Relaxed structures: Fd-3m Ag2MoO4(110) on F-43m BP(110)

1 cell of Ag2MoO4(110) on 4 of BP(110), with [1-10] along [1-10]; the film is strained by −2.0% and −2.0% in the plane and +3.3% along its normal. The learned potential PET-MAD placed the film on the substrate, for up to three pairs of terminations. DFT then relaxed up to 6 Å on each side of the interface, with the rest of the substrate held and the rest of the film rigid, and the same atoms of each slab alone.

The interface (24 Ag, 56 B, 12 Mo, 48 O and 56 P atoms), relaxed in r2SCAN+rVV10:
196
Lattice="6.4021 0 0 0 9.0539 0 0 0 56" pbc="T T F"
P 0.001 1.087 6.705
P 3.201 1.087 6.705
P 0.001 5.614 6.705
P 3.201 5.614 6.705
B 1.602 2.029 7.176
B 4.803 2.029 7.176
B 1.602 6.556 7.176
B 4.803 6.556 7.176
B 0 0.004 8.423
B 3.201 0.004 8.423
P 1.601 3.427 8.446
P 4.802 3.427 8.446
B 0 4.531 8.423
B 3.201 4.531 8.423
P 1.601 7.954 8.446
P 4.802 7.954 8.446
P 0.001 1.128 10.043
P 3.202 1.128 10.043
P 0.001 5.655 10.043
P 3.202 5.655 10.043
B 1.602 2.262 10.056
B 4.803 2.262 10.056
B 1.602 6.789 10.056
B 4.803 6.789 10.056
B 0 0 11.65
B 3.201 0 11.65
P 1.601 3.395 11.65
P 4.802 3.395 11.65
B 0 4.527 11.65
B 3.201 4.527 11.65
P 1.601 7.922 11.65
P 4.802 7.922 11.65
P 0 1.132 13.25
P 3.201 1.132 13.25
B 1.601 2.264 13.25
B 4.802 2.264 13.25
P 0 5.659 13.25
P 3.201 5.659 13.25
B 1.601 6.79 13.25
B 4.802 6.79 13.25
B 0 0 14.851
B 3.201 0 14.851
P 1.601 3.395 14.851
P 4.802 3.395 14.851
B 0 4.527 14.851
B 3.201 4.527 14.851
P 1.601 7.922 14.851
P 4.802 7.922 14.851
P 0 1.132 16.451
P 3.201 1.132 16.451
B 1.601 2.264 16.451
B 4.802 2.264 16.451
P 0 5.659 16.451
P 3.201 5.659 16.451
B 1.601 6.79 16.451
B 4.802 6.79 16.451
B 0 0 18.052
B 3.201 0 18.052
P 1.601 3.395 18.052
P 4.802 3.395 18.052
B 0 4.527 18.052
B 3.201 4.527 18.052
P 1.601 7.922 18.052
P 4.802 7.922 18.052
P 0 1.132 19.652
P 3.201 1.132 19.652
B 1.601 2.264 19.652
B 4.802 2.264 19.652
P 0 5.659 19.652
P 3.201 5.659 19.652
B 1.601 6.79 19.652
B 4.802 6.79 19.652
B 0 0 21.253
B 3.201 0 21.253
P 1.601 3.395 21.253
P 4.802 3.395 21.253
B 0 4.527 21.253
B 3.201 4.527 21.253
P 1.601 7.922 21.253
P 4.802 7.922 21.253
P 0 1.128 22.848
B 1.602 2.264 22.849
B 4.8 2.263 22.848
P 3.2 1.122 22.852
P 0 5.664 22.87
P 3.201 5.672 22.858
B 1.598 6.791 22.861
B 4.804 6.791 22.859
P 1.611 3.43 24.422
P 4.797 3.43 24.419
B 6.398 9.028 24.445
B 0.003 4.538 24.488
B 3.204 4.551 24.461
P 1.595 7.89 24.492
P 4.799 7.889 24.49
B 3.197 9.023 24.45
P 0.005 1.25 25.95
P 3.206 1.172 25.978
B 1.622 2.304 25.979
B 4.78 2.301 25.973
P 3.196 5.603 26.138
B 1.598 6.719 26.117
B 4.805 6.724 26.114
P 6.395 5.589 26.186
B 0.051 9.007 27.288
B 3.26 0.013 27.494
P 4.745 3.264 27.641
P 1.643 8.022 27.648
P 4.849 8.016 27.64
P 1.591 3.253 27.661
B 3.174 4.439 27.823
B 6.376 4.341 27.854
O 3.19 5.245 29.005
Ag 1.318 1.216 29.148
Ag 4.216 1.341 29.203
O 6.379 4.941 29.198
Ag 0.025 7.443 29.517
Mo 3.204 6.025 30.697
O 4.998 2.817 30.798
Mo 6.384 3.889 30.793
O 1.408 2.884 30.861
O 1.763 6.994 30.914
O 4.612 7.05 30.868
O 3.239 4.87 32.003
O 6.35 4.927 32.188
Ag 3.192 2.445 32.35
Ag 6.378 7.431 32.494
O 3.19 0.223 32.703
O 0.009 0.635 32.681
Mo 6.392 1.616 34.124
O 4.922 2.636 34.084
O 1.445 2.658 34.104
Ag 1.621 4.938 34.122
Ag 4.739 4.928 34.142
O 1.733 7.232 34.113
O 4.639 7.237 34.117
Mo 3.185 8.282 34.133
O 3.184 0.244 35.596
O 6.385 0.597 35.589
Ag 3.186 2.69 35.796
Ag 6.387 7.215 35.795
O 6.387 4.783 36.002
O 3.184 5.129 35.998
Ag 1.586 0.427 37.483
Ag 4.785 0.422 37.484
O 1.459 2.807 37.479
O 4.913 2.804 37.478
Mo 6.386 3.802 37.482
Mo 3.185 6.102 37.483
O 1.71 7.099 37.485
O 4.663 7.094 37.486
O 6.385 4.771 38.97
O 3.184 5.124 38.963
Ag 3.186 2.688 39.169
Ag 6.387 7.217 39.17
O 3.186 0.256 39.376
O 6.385 0.602 39.371
Mo 6.386 1.575 40.857
O 1.462 2.567 40.86
O 4.911 2.573 40.859
Ag 1.584 4.949 40.858
Ag 4.787 4.954 40.856
O 1.712 7.331 40.852
O 4.66 7.334 40.853
Mo 3.185 8.329 40.856
O 3.184 0.244 42.344
O 6.385 0.597 42.337
Ag 3.186 2.69 42.544
Ag 6.387 7.215 42.542
O 6.387 4.783 42.75
O 3.184 5.129 42.745
O 1.461 2.731 44.174
O 4.914 2.732 44.177
Mo 6.388 3.738 44.187
Mo 3.189 6.112 44.213
Ag 1.575 0.411 44.314
Ag 4.781 0.413 44.317
O 4.646 7.145 44.265
O 1.74 7.153 44.266
O 6.391 4.736 45.633
O 3.191 5.011 45.589
Ag 3.18 2.658 45.949
Ag 6.384 7.574 45.928
O 6.391 1.166 46.183
O 3.193 0.382 46.438
O 1.721 7.155 47.459
O 4.647 7.151 47.463
Ag 1.574 5.033 47.558
Ag 4.8 5.029 47.555
Mo 3.186 8.152 47.681
Mo 6.39 1.925 47.781
O 1.477 2.949 48.02
O 4.902 2.948 48.02
O 6.393 0.679 48.934
Ag 3.185 1.95 49.107
O 3.186 8.836 49.285

The strained slab of Fd-3m Ag2MoO4(110) alone (24 Ag, 12 Mo and 48 O atoms), relaxed in r2SCAN+rVV10:
84
Lattice="6.4021 0 0 0 9.0539 0 0 0 33.6" pbc="T T F"
O 6.372 4.286 6.668
Ag 6.371 6.481 6.822
O 3.173 5.185 7.042
O 1.682 7.443 7.981
O 4.659 7.446 7.98
Mo 3.172 6.417 8.214
Mo 6.372 3.626 8.282
Ag 1.592 0.495 8.435
Ag 4.748 0.499 8.434
O 1.433 2.628 8.519
O 4.906 2.633 8.522
O 6.377 4.915 9.52
O 3.174 5.637 9.806
Ag 6.369 7.175 10.031
Ag 3.169 2.991 10.06
O 3.171 0.22 10.336
O 6.371 0.471 10.369
Mo 6.372 1.576 11.75
O 1.425 2.61 11.706
O 4.919 2.613 11.706
Ag 1.562 4.939 11.663
Ag 4.771 4.939 11.664
O 1.694 7.264 11.79
O 4.646 7.264 11.793
Mo 3.17 8.266 11.781
O 3.168 0.242 13.227
O 6.369 0.595 13.22
Ag 3.17 2.688 13.426
Ag 6.371 7.213 13.425
O 6.371 4.781 13.633
O 3.168 5.127 13.628
Ag 1.57 0.425 15.113
Ag 4.769 0.421 15.114
O 1.443 2.805 15.11
O 4.897 2.802 15.109
Mo 6.37 3.801 15.113
Mo 3.169 6.1 15.113
O 1.694 7.098 15.116
O 4.647 7.092 15.117
O 6.369 4.769 16.601
O 3.168 5.122 16.594
Ag 3.17 2.686 16.799
Ag 6.371 7.215 16.8
O 3.17 0.254 17.007
O 6.369 0.601 17.002
Mo 6.37 1.573 18.487
O 1.446 2.565 18.491
O 4.895 2.571 18.49
Ag 1.568 4.948 18.488
Ag 4.771 4.952 18.487
O 1.696 7.329 18.483
O 4.644 7.332 18.484
Mo 3.169 8.328 18.486
O 3.168 0.242 19.975
O 6.369 0.595 19.968
Ag 3.17 2.688 20.174
Ag 6.371 7.213 20.173
O 6.371 4.781 20.381
O 3.168 5.127 20.376
O 1.445 2.729 21.805
O 4.898 2.731 21.808
Mo 6.372 3.736 21.818
Mo 3.174 6.11 21.844
Ag 1.559 0.41 21.945
Ag 4.765 0.412 21.948
O 4.63 7.143 21.896
O 1.724 7.151 21.897
O 3.175 5.009 23.22
O 6.375 4.734 23.264
Ag 3.164 2.656 23.58
Ag 6.368 7.572 23.558
O 6.375 1.164 23.814
O 3.177 0.381 24.069
O 4.631 7.149 25.093
O 1.705 7.153 25.09
Ag 1.558 5.031 25.189
Ag 4.784 5.027 25.186
Mo 3.17 8.15 25.311
Mo 6.374 1.923 25.411
O 1.461 2.948 25.65
O 4.886 2.946 25.651
O 6.377 0.677 26.565
Ag 3.169 1.948 26.738
O 3.17 8.835 26.916
